Relaxed structures: Pa-3 PdAs2(111) on Fm-3m Au(111)

1 cell of PdAs2(111) on 9 of Au(111), with [1-10] along [10-1]; the film is strained by +2.6% and +2.6% in the plane and −2.5% along its normal. The learned potential PET-MAD placed the film on the substrate, for up to three pairs of terminations. DFT then relaxed up to 6 Å on each side of the interface, with the rest of the substrate held and the rest of the film rigid, and the same atoms of each slab alone.

The interface (32 As, 45 Au and 16 Pd atoms), relaxed in r2SCAN+rVV10:
93
Lattice="8.722 0 0 -4.361 7.5535 0 0 0 38.4" pbc="T T F"
Au 0.001 1.676 7.152
Au 2.909 1.676 7.152
Au 5.816 1.676 7.152
Au -1.452 4.194 7.152
Au 1.455 4.194 7.152
Au 4.362 4.194 7.152
Au -2.906 6.712 7.152
Au 0.001 6.712 7.152
Au 2.909 6.712 7.152
Au 1.454 2.514 9.58
Au 4.361 2.514 9.58
Au 7.269 2.514 9.58
Au 0 5.032 9.58
Au 2.907 5.032 9.58
Au 5.815 5.032 9.58
Au -1.454 7.55 9.58
Au 1.454 7.55 9.58
Au 4.361 7.55 9.58
Au 1.454 0.839 11.951
Au 4.361 0.839 11.951
Au 7.268 0.839 11.951
Au 0 3.357 11.951
Au 2.907 3.357 11.951
Au 5.815 3.357 11.951
Au -1.454 5.875 11.951
Au 1.454 5.875 11.951
Au 4.361 5.875 11.951
Au 5.842 1.628 14.238
Au -1.395 4.2 14.234
Au 4.359 4.207 14.24
Au 0.073 1.639 14.312
Au 2.899 1.643 14.319
Au 1.489 4.169 14.347
Au 2.952 6.703 14.348
Au -2.873 6.751 14.321
Au 0.022 6.707 14.357
Au -1.362 2.459 16.479
Au 4.367 2.468 16.479
Au -2.846 5.06 16.476
Au 0.047 4.993 16.733
Au 1.528 7.535 16.743
Au 2.959 5.003 16.77
Au 1.51 2.536 16.903
Au -1.33 7.494 16.912
Au 4.381 7.496 16.915
As 5.845 3.353 18.503
Pd 1.454 5.868 18.965
Pd 3.648 2.029 19.061
Pd -0.666 2.124 19.066
Pd -2.926 5.918 19.056
As 1.464 0.847 19.327
As 4.852 0.208 20.198
As 0.313 4.077 20.21
As 3.598 5.764 20.177
As 6.831 1.395 21.066
As 3.651 3.467 21.056
As -1.694 5.192 21.064
As 1.471 0.828 21.812
Pd 1.465 3.341 22.338
Pd -0.695 7.138 22.339
Pd 3.67 7.108 22.334
Pd 5.842 3.345 22.353
As 1.479 5.86 22.805
As 4.646 1.506 23.619
As -0.695 3.228 23.621
As 4.849 5.297 23.621
As 8.022 0.946 24.435
As 2.669 2.659 24.432
As -1.895 6.435 24.437
As 1.476 5.864 25.23
Pd 1.479 0.83 25.715
Pd 5.839 0.83 25.712
Pd -0.704 4.604 25.715
Pd 3.657 4.607 25.718
As 5.837 3.346 26.2
As 3.639 0.781 27.034
As 0.437 2.721 27.034
As 4.72 6.537 27.035
As 7.073 0.155 27.76
As 2.457 3.87 27.762
As -0.736 6.01 27.762
As 5.839 3.346 28.677
Pd 1.479 5.864 28.906
Pd -0.728 1.96 29.199
Pd 3.562 2.173 29.198
Pd -2.76 5.907 29.199
As 1.477 0.828 29.831
As 4.813 0.177 30.316
As 0.366 4.051 30.307
As 3.61 5.807 30.309
As 7.155 0.466 31.186
As 2.689 3.638 31.189
As -1.057 5.923 31.2

The strained slab of Pa-3 PdAs2(111) alone (32 As and 16 Pd atoms), relaxed in r2SCAN+rVV10:
48
Lattice="8.722 0 0 -4.361 7.5535 0 0 0 25.92" pbc="T T F"
As 5.818 3.37 6.642
Pd -0.796 2.158 7.222
Pd 3.699 2.156 7.233
Pd -2.898 5.8 7.22
Pd 1.44 5.875 7.221
As 1.452 0.857 7.385
As 3.633 5.828 8.234
As 4.749 0.235 8.254
As 0.331 4.013 8.277
As 6.722 1.384 9.167
As 3.672 3.57 9.174
As -1.649 5.128 9.18
As 1.462 0.834 9.82
Pd 1.465 3.345 10.425
Pd -0.722 7.145 10.425
Pd 3.661 7.124 10.418
Pd 5.831 3.36 10.485
As 1.466 5.873 10.907
As 4.631 1.511 11.728
As -0.697 3.23 11.739
As 4.835 5.32 11.737
As 8.011 0.951 12.535
As 2.658 2.665 12.531
As -1.906 6.441 12.536
As 1.465 5.87 13.33
Pd 1.468 0.836 13.814
Pd 5.828 0.836 13.811
Pd -0.715 4.61 13.814
Pd 3.646 4.613 13.817
As 5.826 3.352 14.299
As 3.628 0.787 15.133
As 0.426 2.727 15.134
As 4.709 6.543 15.135
As 7.062 0.161 15.859
As 2.446 3.876 15.861
As -0.747 6.016 15.862
As 5.828 3.352 16.777
Pd 1.468 5.87 17.006
Pd -0.739 1.966 17.298
Pd 3.551 2.179 17.297
Pd -2.771 5.913 17.298
As 1.466 0.834 17.93
As 4.803 0.183 18.415
As 0.355 4.057 18.407
As 3.599 5.813 18.409
As 7.144 0.472 19.286
As 2.678 3.644 19.288
As -1.068 5.929 19.299

The interface (32 As, 45 Au and 16 Pd atoms), relaxed in r2SCAN+rVV10:
93
Lattice="8.722 0 0 -4.361 7.5535 0 0 0 38.4" pbc="T T F"
Au 0.001 1.676 7.412
Au 2.909 1.676 7.412
Au 5.816 1.676 7.412
Au -1.452 4.194 7.412
Au 1.455 4.194 7.412
Au 4.362 4.194 7.412
Au -2.906 6.712 7.412
Au 0.001 6.712 7.412
Au 2.909 6.712 7.412
Au 1.454 2.514 9.839
Au 4.361 2.514 9.839
Au 7.269 2.514 9.839
Au 0 5.032 9.839
Au 2.907 5.032 9.839
Au 5.815 5.032 9.839
Au -1.454 7.55 9.839
Au 1.454 7.55 9.839
Au 4.361 7.55 9.839
Au 1.454 0.839 12.21
Au 4.361 0.839 12.21
Au 7.268 0.839 12.21
Au 0 3.357 12.21
Au 2.907 3.357 12.21
Au 5.815 3.357 12.21
Au -1.454 5.875 12.21
Au 1.454 5.875 12.21
Au 4.361 5.875 12.21
Au 1.438 4.216 14.528
Au 4.378 4.184 14.536
Au 2.921 6.733 14.522
Au -0.005 1.651 14.558
Au 2.944 1.667 14.599
Au 5.803 1.722 14.559
Au -1.412 4.198 14.559
Au -2.899 6.747 14.6
Au -0.027 6.706 14.6
Au 5.849 0.085 16.833
Au 1.399 2.528 16.836
Au 2.924 5.053 16.817
Au -1.428 2.523 16.927
Au -2.834 4.979 16.855
Au 2.921 0.009 17.043
Au 8.67 0.006 17.072
Au 4.406 2.603 17.108
Au 0.054 4.988 17.136
As 2.698 2.367 19.011
As -3.331 6.252 18.994
As 0.676 6.639 18.997
As -1.426 2.563 19.4
Pd 7.389 0.048 19.89
Pd 5.061 3.769 19.9
Pd 0.73 3.886 19.918
Pd 2.93 0.047 20.043
As 2.935 5.1 20.365
As 0.751 0.243 21.268
As 4.168 1.863 21.261
As -0.492 5.621 21.274
As 6.196 0.701 21.984
As 0.719 2.565 22.007
As -2.522 4.474 22.001
As 2.925 5.102 22.814
Pd -1.448 2.586 23.275
Pd 2.914 2.597 23.296
Pd -3.632 6.357 23.309
Pd 0.752 6.357 23.298
As 2.917 0.069 23.79
As 8.268 0.645 24.582
As 5.1 2.701 24.585
As -0.253 4.419 24.583
As 1.728 3.279 25.409
As 5.098 4.988 25.41
As 1.928 7.052 25.406
As 2.918 0.069 26.204
Pd 0.713 1.313 26.692
Pd 5.096 1.361 26.694
Pd -1.415 5.092 26.695
Pd 2.918 5.108 26.704
As -1.444 2.587 27.214
As 3.894 3.183 28.033
As 0.765 5.223 28.036
As 4.099 6.913 28.035
As 5.13 0.042 28.788
As 1.836 2.005 28.79
As -2.576 5.721 28.791
As -1.448 2.591 29.679
Pd 2.917 0.071 30.048
Pd 7.311 0.073 30.051
Pd 5.081 3.821 30.051
Pd 0.719 3.874 30.051
As 2.914 5.104 30.572
As 0.806 1.205 30.939
As 4.966 1.325 30.943
As -1.371 5.226 30.941

The strained slab of Pa-3 PdAs2(111) alone (32 As and 16 Pd atoms), relaxed in r2SCAN+rVV10:
48
Lattice="8.722 0 0 -4.361 7.5535 0 0 0 25.6" pbc="T T F"
As 2.836 2.47 6.854
As -3.471 6.373 6.874
As 0.649 6.496 6.856
As -1.468 2.581 7.143
Pd 7.239 0.069 7.737
Pd 0.769 3.83 7.742
Pd 2.904 0.072 7.752
Pd 5.107 3.874 7.752
As 2.928 5.114 8.146
As 0.661 0.127 9.019
As 4.057 1.993 9.011
As -0.358 5.672 9
As 6.103 0.781 9.774
As 0.698 2.495 9.771
As -2.421 4.513 9.773
As 2.92 5.108 10.599
Pd -1.445 2.593 11.094
Pd 2.883 2.599 11.106
Pd -3.611 6.339 11.107
Pd 0.757 6.395 11.1
As 2.92 0.076 11.594
As 8.27 0.653 12.386
As 5.103 2.709 12.389
As -0.25 4.426 12.387
As 1.731 3.286 13.212
As 5.101 4.995 13.214
As 1.931 7.06 13.209
As 2.921 0.076 14.007
Pd 0.716 1.321 14.495
Pd 5.099 1.368 14.498
Pd -1.412 5.099 14.498
Pd 2.921 5.115 14.508
As -1.441 2.595 15.017
As 3.897 3.191 15.836
As 0.768 5.231 15.839
As 4.102 6.92 15.838
As 5.132 0.049 16.591
As 1.839 2.012 16.594
As -2.573 5.728 16.594
As -1.445 2.598 17.482
Pd 2.92 0.078 17.851
Pd 7.314 0.08 17.855
Pd 5.084 3.828 17.855
Pd 0.722 3.881 17.854
As 2.916 5.111 18.375
As 0.809 1.213 18.742
As 4.968 1.332 18.747
As -1.368 5.233 18.744

The interface (32 As, 45 Au and 16 Pd atoms), relaxed in r2SCAN+rVV10:
93
Lattice="8.722 0 0 -4.361 7.5535 0 0 0 38.4" pbc="T T F"
Au 0.001 1.676 7.108
Au 2.909 1.676 7.108
Au 5.816 1.676 7.108
Au -1.452 4.194 7.108
Au 1.455 4.194 7.108
Au 4.362 4.194 7.108
Au -2.906 6.712 7.108
Au 0.001 6.712 7.108
Au 2.909 6.712 7.108
Au 1.454 2.514 9.536
Au 4.361 2.514 9.536
Au 7.269 2.514 9.536
Au 0 5.032 9.536
Au 2.907 5.032 9.536
Au 5.815 5.032 9.536
Au -1.454 7.55 9.536
Au 1.454 7.55 9.536
Au 4.361 7.55 9.536
Au 1.454 0.839 11.907
Au 4.361 0.839 11.907
Au 7.268 0.839 11.907
Au 0 3.357 11.907
Au 2.907 3.357 11.907
Au 5.815 3.357 11.907
Au -1.454 5.875 11.907
Au 1.454 5.875 11.907
Au 4.361 5.875 11.907
Au 2.903 1.678 14.228
Au 5.841 1.658 14.214
Au 4.396 4.204 14.229
Au -0.035 1.632 14.308
Au -1.375 4.175 14.263
Au 1.465 4.229 14.259
Au -0.002 6.664 14.255
Au 2.993 6.675 14.295
Au -2.887 6.777 14.287
Au 4.381 2.514 16.532
Au 1.423 2.609 16.488
Au -2.786 5.062 16.469
Au 1.445 7.468 16.459
Au 3.008 0.021 16.669
Au 7.232 2.562 16.669
Au 2.92 4.96 16.673
Au 0.024 5.045 17.201
Au 4.331 7.446 17.421
As 1.18 1.687 18.745
As 6.499 0.157 18.799
As 5.359 5.525 18.81
As 3.266 0.586 19.295
As 6.615 2.522 19.257
As 3.272 4.432 19.288
As 0.023 5.033 19.835
Pd 4.379 2.519 20.616
Pd 0.004 2.559 20.691
Pd 2.155 6.243 20.714
Pd -2.112 6.295 20.722
As -4.355 7.549 21.201
As 5.381 0.583 21.956
As 2.207 2.61 21.953
As 5.558 4.357 21.968
As -1.181 3.213 22.775
As 2.206 4.889 22.776
As -0.942 6.993 22.791
As -4.334 7.55 23.596
Pd 2.207 1.256 24.072
Pd 6.569 1.257 24.066
Pd 0.028 5.035 24.069
Pd 4.39 5.031 24.07
As 4.389 2.513 24.555
As 1.017 3.09 25.346
As -2.151 5.146 25.35
As 1.219 6.863 25.348
As -0.962 1.943 26.17
As 3.199 5.723 26.173
As -2.153 7.433 26.175
As 4.389 2.516 26.968
Pd 0.028 0 27.429
Pd -2.14 3.768 27.461
Pd 2.209 3.789 27.457
Pd 0.017 7.547 27.462
As 0.028 5.037 28.07
As 6.564 0.161 28.745
As 1.266 1.81 28.741
As 5.339 5.577 28.737
As 3.256 0.67 29.629
As 6.554 2.457 29.625
As 3.362 4.414 29.625
As 0.03 5.032 30.509
Pd -0.001 2.425 30.73
Pd 4.392 2.512 30.683
Pd 2.304 6.304 30.731
Pd -2.214 6.358 30.728
As -4.333 7.548 31.258

The strained slab of Pa-3 PdAs2(111) alone (32 As and 16 Pd atoms), relaxed in r2SCAN+rVV10:
48
Lattice="8.722 0 0 -4.361 7.5535 0 0 0 25.92" pbc="T T F"
As 5.573 0.292 6.728
As 1.844 2.553 6.704
As 5.654 4.705 6.691
As 3.255 0.672 7.596
As 6.493 2.505 7.571
As 3.326 4.383 7.594
As -0.001 5.043 7.917
Pd 0.14 2.588 8.651
Pd -2.207 6.154 8.668
Pd 2.055 6.39 8.682
Pd 4.359 2.514 8.961
As -0.004 0.011 9.078
As 5.339 0.535 10.095
As 2.144 2.666 10.088
As 5.594 4.362 10.084
As -1.109 3.197 10.802
As 2.155 4.994 10.812
As -1.038 6.928 10.812
As 0.008 0.005 11.533
Pd 2.182 1.262 12.119
Pd 6.544 1.263 12.113
Pd 0.002 5.041 12.116
Pd 4.365 5.037 12.117
As 4.364 2.519 12.601
As 0.991 3.096 13.394
As -2.176 5.152 13.397
As 1.193 6.869 13.395
As -0.987 1.949 14.217
As 3.174 5.729 14.22
As -2.178 7.439 14.222
As 4.364 2.522 15.016
Pd 0.003 0.006 15.476
Pd 4.353 -0.001 15.509
Pd -2.165 3.774 15.508
Pd 2.183 3.795 15.505
As 0.003 5.043 16.117
As 6.538 0.167 16.792
As 1.241 1.816 16.788
As 5.313 5.583 16.784
As 3.231 0.676 17.676
As 6.529 2.463 17.672
As 3.337 4.42 17.672
As 0.004 5.037 18.556
Pd 4.367 2.518 18.73
Pd -0.026 2.431 18.777
Pd 2.278 6.31 18.778
Pd -2.24 6.364 18.775
As 0.003 0 19.305
